Relaxed structures: Pm-3m SrTl(110) on Pca21 ZrO2(110)

3 cells of SrTl(110) on 2 of ZrO2(110), with [1-11] along [1-10]; the film is strained by +4.7% and +3.0% in the plane and −1.8% along its normal. The learned potential PET-MAD placed the film on the substrate, for up to three pairs of terminations. DFT then relaxed up to 6 Å on each side of the interface, with the rest of the substrate held and the rest of the film rigid, and the same atoms of each slab alone.

The interface (80 O, 15 Sr, 15 Tl and 40 Zr atoms), relaxed in r2SCAN+rVV10:
150
Lattice="0 7.3101 0 -10.1708 0 0 0 0 44.8" pbc="T T F"
O -6.729 0.464 7.221
O -1.644 0.464 7.221
O -8.956 3.359 7.188
O -3.87 3.359 7.188
O -6.319 3.262 7.395
O -1.233 3.262 7.395
Zr -10.133 4.946 7.637
Zr -5.048 4.946 7.637
Zr -5.152 1.582 7.669
Zr -0.067 1.582 7.669
O -9.315 6.869 7.73
O -4.23 6.869 7.73
O -6.858 5.369 8.55
O -1.773 5.369 8.55
Zr -7.617 3.383 8.973
Zr -2.532 3.383 8.973
Zr -7.601 7.21 8.986
Zr -2.515 7.21 8.986
O -8.891 1.692 9.298
O -3.805 1.692 9.298
O -6.326 1.618 9.418
O -1.24 1.618 9.418
O -9.399 4.556 9.41
O -4.314 4.556 9.41
O -6.909 3.972 10.839
O -1.823 3.972 10.839
O -8.907 6.861 10.791
O -3.821 6.861 10.791
O -6.36 6.755 10.954
O -1.275 6.755 10.954
Zr -10.14 1.262 11.105
Zr -5.055 1.262 11.105
Zr -5.103 5.088 11.249
Zr -0.018 5.088 11.249
O -9.458 3.098 11.705
O -4.373 3.098 11.705
O -6.919 1.59 12.156
O -1.833 1.59 12.156
Zr -7.62 6.93 12.668
Zr -2.534 6.93 12.668
Zr -7.62 3.395 12.793
Zr -2.534 3.395 12.793
O -8.899 5.247 12.92
O -3.814 5.247 12.92
O -9.462 0.697 13.015
O -4.376 0.697 13.015
O -6.357 5.114 13.048
O -1.271 5.114 13.048
O -6.919 0.184 14.498
O -1.833 0.184 14.498
O -8.899 3.077 14.465
O -3.814 3.077 14.465
O -6.357 2.944 14.593
O -1.271 2.944 14.593
Zr -10.163 4.796 14.719
Zr -5.077 4.796 14.719
Zr -10.163 1.261 14.844
Zr -5.077 1.261 14.844
O -9.462 6.601 15.356
O -4.376 6.601 15.356
O -6.919 5.098 15.808
O -1.833 5.098 15.808
Zr -7.62 3.129 16.321
Zr -2.534 3.129 16.321
Zr -7.62 6.904 16.446
Zr -2.534 6.904 16.446
O -8.899 1.446 16.572
O -3.814 1.446 16.572
O -6.357 1.312 16.7
O -1.271 1.312 16.7
O -9.462 4.205 16.667
O -4.376 4.205 16.667
O -6.919 3.693 18.15
O -1.833 3.693 18.15
O -8.899 6.585 18.117
O -3.814 6.585 18.117
O -6.357 6.452 18.245
O -1.271 6.452 18.245
Zr -10.163 0.994 18.371
Zr -5.077 0.994 18.371
Zr -10.163 4.769 18.496
Zr -5.077 4.769 18.496
O -9.462 2.799 19.008
O -4.376 2.799 19.008
O -6.895 1.3 19.443
O -1.705 1.276 19.648
Zr -7.587 6.64 19.962
Zr -2.547 6.611 19.971
Zr -7.632 3.132 20.104
Zr -2.594 3.106 20.078
O -8.956 5.035 20.231
O -3.83 4.963 20.201
O -4.265 0.454 20.328
O -6.377 4.806 20.345
O -1.336 4.802 20.26
O -9.33 0.465 20.395
O -6.375 2.613 21.73
O -3.817 2.807 21.754
O -1.431 6.795 21.817
O -6.739 7.036 21.782
O -1.335 2.838 21.898
O -9.011 3.053 21.901
Zr -0.226 4.711 21.998
Zr -0.148 1.151 22.052
Zr -5.077 1.003 22.17
Zr -5.106 4.475 22.15
O -4.242 6.271 22.642
O -6.817 4.685 23.287
O -8.877 0.92 23.413
O -9.293 5.659 23.366
Zr -7.712 2.741 23.513
O -1.644 4.773 23.579
Zr -2.625 2.895 23.698
Zr -7.514 6.605 23.682
O -3.818 1.142 23.797
Zr -2.589 6.787 23.789
O -1.296 1.114 23.89
O -6.415 1.184 23.924
O -4.404 3.746 23.993
O -8.6 3.054 25.206
Sr -10.074 4.858 25.64
Sr -5.208 2.043 25.808
Sr -9.965 1.21 25.966
Tl -6.758 6.023 26.635
Tl -2.827 6.682 26.778
Tl -2.395 3.154 27.003
Tl -4.493 4.677 28.688
Tl -8.034 7.262 29.04
Sr -7.715 3.482 29.184
Sr -4.355 0.872 29.319
Tl -0.81 2.086 29.337
Sr -1.014 5.762 29.365
Sr -9.445 0.93 32.065
Tl -6.054 2.149 32.065
Sr -2.664 3.367 32.065
Tl -9.445 4.585 32.065
Sr -6.054 5.804 32.065
Tl -2.664 7.022 32.065
Sr -4.359 0.928 34.829
Sr -7.75 3.364 34.829
Sr -0.969 5.801 34.829
Tl -0.971 2.142 34.961
Tl -4.362 4.579 34.961
Tl -7.752 7.016 34.961
Tl -6.048 2.152 37.602
Tl -9.438 4.589 37.602
Tl -2.658 7.026 37.602
Sr -9.443 0.932 37.728
Sr -2.662 3.369 37.728
Sr -6.052 5.806 37.728

The strained slab of Pm-3m SrTl(110) alone (15 Sr and 15 Tl atoms), relaxed in r2SCAN+rVV10:
30
Lattice="0 7.3101 0 -10.1708 0 0 0 0 25.6" pbc="T T F"
Sr -9.65 0.844 7.151
Tl -6.259 2.064 7.206
Sr -2.87 3.281 7.151
Tl -9.649 4.501 7.206
Sr -6.26 5.718 7.151
Tl -2.868 6.937 7.206
Tl -1.179 2.058 9.873
Tl -4.569 4.494 9.873
Tl -7.959 6.931 9.873
Sr -4.568 0.841 9.999
Sr -7.958 3.277 9.999
Sr -1.178 5.714 9.999
Sr -9.654 0.843 12.799
Tl -6.264 2.061 12.799
Sr -2.874 3.279 12.799
Tl -9.654 4.498 12.799
Sr -6.264 5.716 12.799
Tl -2.874 6.934 12.799
Sr -4.569 0.84 15.562
Sr -7.959 3.277 15.562
Sr -1.179 5.713 15.562
Tl -1.181 2.055 15.694
Tl -4.571 4.491 15.694
Tl -7.961 6.928 15.694
Tl -6.257 2.065 18.336
Tl -9.648 4.501 18.336
Tl -2.867 6.938 18.336
Sr -9.652 0.845 18.462
Sr -2.872 3.281 18.462
Sr -6.262 5.718 18.462

The interface (80 O, 15 Sr, 15 Tl and 40 Zr atoms), relaxed in r2SCAN+rVV10:
150
Lattice="0 7.3101 0 -10.1708 0 0 0 0 44.8" pbc="T T F"
O -7.349 5.507 6.757
O -2.263 5.507 6.757
Zr -7.817 3.627 7.523
Zr -2.732 3.627 7.523
O -6.318 1.583 7.627
O -1.233 1.583 7.627
O -8.8 1.667 7.645
O -3.714 1.667 7.645
Zr -7.548 7.285 7.688
Zr -2.463 7.285 7.688
O -9.598 4.38 7.787
O -4.513 4.38 7.787
O -8.927 6.842 9.144
O -3.842 6.842 9.144
O -7.006 4.057 9.227
O -1.921 4.057 9.227
Zr -10.154 1.344 9.262
Zr -5.069 1.344 9.262
O -6.351 6.774 9.32
O -1.265 6.774 9.32
Zr -10.163 5.056 9.583
Zr -5.078 5.056 9.583
O -9.506 3.089 10.106
O -4.421 3.089 10.106
O -6.958 1.618 10.471
O -1.873 1.618 10.471
Zr -7.651 6.98 11.059
Zr -2.566 6.98 11.059
Zr -7.636 3.383 11.188
Zr -2.551 3.383 11.188
O -8.896 5.254 11.296
O -3.811 5.254 11.296
O -9.47 0.701 11.366
O -4.384 0.701 11.366
O -6.359 5.104 11.412
O -1.274 5.104 11.412
O -8.899 3.077 12.828
O -3.814 3.077 12.828
O -6.919 0.184 12.861
O -1.833 0.184 12.861
O -6.357 2.944 12.956
O -1.271 2.944 12.956
Zr -10.163 4.796 13.082
Zr -5.077 4.796 13.082
Zr -10.163 1.261 13.207
Zr -5.077 1.261 13.207
O -9.462 6.601 13.719
O -4.376 6.601 13.719
O -6.919 5.098 14.171
O -1.833 5.098 14.171
Zr -7.62 3.129 14.683
Zr -2.534 3.129 14.683
Zr -7.62 6.904 14.808
Zr -2.534 6.904 14.808
O -8.899 1.446 14.935
O -3.814 1.446 14.935
O -9.462 4.205 15.03
O -4.376 4.205 15.03
O -6.357 1.312 15.063
O -1.271 1.312 15.063
O -6.919 3.693 16.513
O -1.833 3.693 16.513
O -8.899 6.585 16.48
O -3.814 6.585 16.48
O -6.357 6.452 16.608
O -1.271 6.452 16.608
Zr -10.163 0.994 16.734
Zr -5.077 0.994 16.734
Zr -10.163 4.769 16.859
Zr -5.077 4.769 16.859
O -9.462 2.799 17.371
O -4.376 2.799 17.371
O -6.919 1.297 17.823
O -1.833 1.297 17.823
Zr -7.62 6.637 18.335
Zr -2.534 6.637 18.335
Zr -7.62 3.102 18.46
Zr -2.534 3.102 18.46
O -8.899 4.954 18.587
O -3.814 4.954 18.587
O -9.462 0.403 18.682
O -4.376 0.403 18.682
O -6.357 4.821 18.715
O -1.271 4.821 18.715
O -8.897 2.743 20.105
O -3.817 2.821 20.144
O -1.841 7.205 20.136
O -6.363 2.694 20.223
O -6.88 7.2 20.155
O -1.295 2.623 20.323
Zr -5.058 4.469 20.397
Zr -0.004 4.489 20.385
Zr -0.032 0.91 20.498
Zr -5.067 1.059 20.498
O -9.427 6.257 20.965
O -4.448 6.356 21.017
O -1.799 4.846 21.522
O -6.787 4.727 21.709
Zr -7.747 2.778 21.947
Zr -2.683 6.578 22.044
Zr -7.492 6.681 22.101
O -8.897 1.046 22.217
O -3.795 1.23 22.235
Zr -2.419 2.909 22.169
O -9.608 3.714 22.26
O -6.349 1.188 22.374
O -4.257 3.993 22.429
O -1.297 0.858 22.466
O -8.797 6.043 23.573
O -6.169 6.374 23.691
Zr -5.803 4.257 23.834
Zr -10.071 0.276 23.899
O -1.563 3.445 23.905
O -3.416 6.46 23.887
Zr -4.877 0.593 23.993
O -7.696 3.455 23.974
Zr -9.828 4.345 24.224
O -5.213 2.51 24.687
O -0.743 6.008 24.908
O -9.308 1.246 25.336
Sr -2.841 4.737 25.675
Sr -7.233 2.27 26.279
Tl -6.211 5.721 26.694
Tl -3.46 0.933 26.896
Sr -0.013 7.121 27.131
Tl -0.056 3.521 27.248
Tl -5.051 3.537 29.031
Tl -2.194 5.721 29.265
Tl -8.61 1.434 29.619
Sr -8.334 4.85 29.637
Sr -5.283 7.294 29.578
Sr -1.877 2.281 29.657
Tl -3.393 1.066 32.41
Sr -6.783 2.285 32.41
Tl -0.003 3.503 32.41
Sr -3.393 4.721 32.41
Tl -6.783 5.94 32.41
Sr -0.003 7.158 32.41
Sr -1.698 2.282 35.173
Sr -8.478 4.719 35.173
Sr -5.088 7.155 35.173
Tl -8.476 1.06 35.306
Tl -5.086 3.497 35.306
Tl -1.695 5.934 35.306
Tl -3.399 1.07 37.947
Tl -0.009 3.507 37.947
Tl -6.79 5.943 37.947
Sr -6.785 2.287 38.073
Sr -3.395 4.723 38.073
Sr -0.005 7.16 38.073
